Relaxed point defects in Ta2GaC (P63/mmc)

Each is one defect in a periodic cell, named by the atoms that it adds and removes. Nearby atoms may have rearranged, and its site needn't be the most stable one. Unless it was free, the lattice is the bulk crystal's, which may come from another functional.

One interstitial P atom (C18Ga18PTa36), relaxed in r2SCAN with the lattice free:
73
Lattice="4.7164 8.169 0 4.7164 -8.169 0 0 0 -13.3542" pbc="T T T"
C 4.718 -2.724 -13.352
C 4.718 2.722 -13.245
Ta 4.718 -4.547 -12.157
Ta 3.14 -1.813 -12.157
Ta 6.296 -1.813 -12.157
Ta 1.55 0.893 -12.194
Ta 7.886 0.893 -12.194
Ta 4.718 6.38 -12.194
Ta 4.718 0.885 -12.108
Ta 3.127 3.64 -12.108
Ta 6.309 3.64 -12.108
Ga 4.718 -6.394 -10.021
Ga 3.183 -3.61 -10.021
Ga 6.253 -3.61 -10.021
Ga 4.718 -0.952 -10.021
Ga 1.539 -0.889 -10.021
Ga 7.896 -0.889 -10.021
Ga 3.074 1.773 -10.021
Ga 6.362 1.773 -10.021
Ga 4.718 4.62 -10.021
Ta 4.718 -4.547 -7.885
Ta 3.14 -1.813 -7.885
Ta 6.296 -1.813 -7.885
Ta 4.718 0.885 -7.934
Ta 3.127 3.64 -7.934
Ta 6.309 3.64 -7.934
Ta 1.55 0.893 -7.848
Ta 7.886 0.893 -7.848
Ta 4.718 6.38 -7.848
C 4.718 2.722 -6.796
C 3.164 -5.454 -6.672
C 6.272 -5.454 -6.672
C 1.577 -2.705 -6.673
C 4.718 -2.724 -6.69
C 7.859 -2.705 -6.673
C 3.13 -0.014 -6.673
C 6.305 -0.014 -6.673
C 0.002 -0.001 -6.608
Ta 3.18 1.834 -5.557
Ta 6.256 1.834 -5.557
Ta 4.718 4.498 -5.557
Ta 3.145 -3.632 -5.492
Ta 6.291 -3.632 -5.492
Ta 4.718 -0.908 -5.492
Ta 4.718 -6.366 -5.351
Ta 1.564 -0.903 -5.351
Ta 7.872 -0.903 -5.351
Ga 4.718 -4.413 -3.344
Ga 3.255 -1.88 -3.344
Ga 6.18 -1.88 -3.344
P 0.002 -0.001 -3.344
Ga 4.718 0.9 -3.344
Ga 2.016 1.162 -3.344
Ga 7.42 1.162 -3.344
Ga 3.14 3.633 -3.344
Ga 6.296 3.633 -3.344
Ga 4.718 5.841 -3.344
Ta 4.718 -6.366 -1.337
Ta 1.564 -0.903 -1.337
Ta 7.872 -0.903 -1.337
Ta 3.145 -3.632 -1.196
Ta 6.291 -3.632 -1.196
Ta 4.718 -0.908 -1.196
Ta 3.18 1.834 -1.131
Ta 6.256 1.834 -1.131
Ta 4.718 4.498 -1.131
C 0.002 -0.001 -0.08
C 3.164 -5.454 -0.015
C 6.272 -5.454 -0.015
C 1.577 -2.705 -0.015
C 7.859 -2.705 -0.015
C 3.13 -0.014 -0.015
C 6.305 -0.014 -0.015
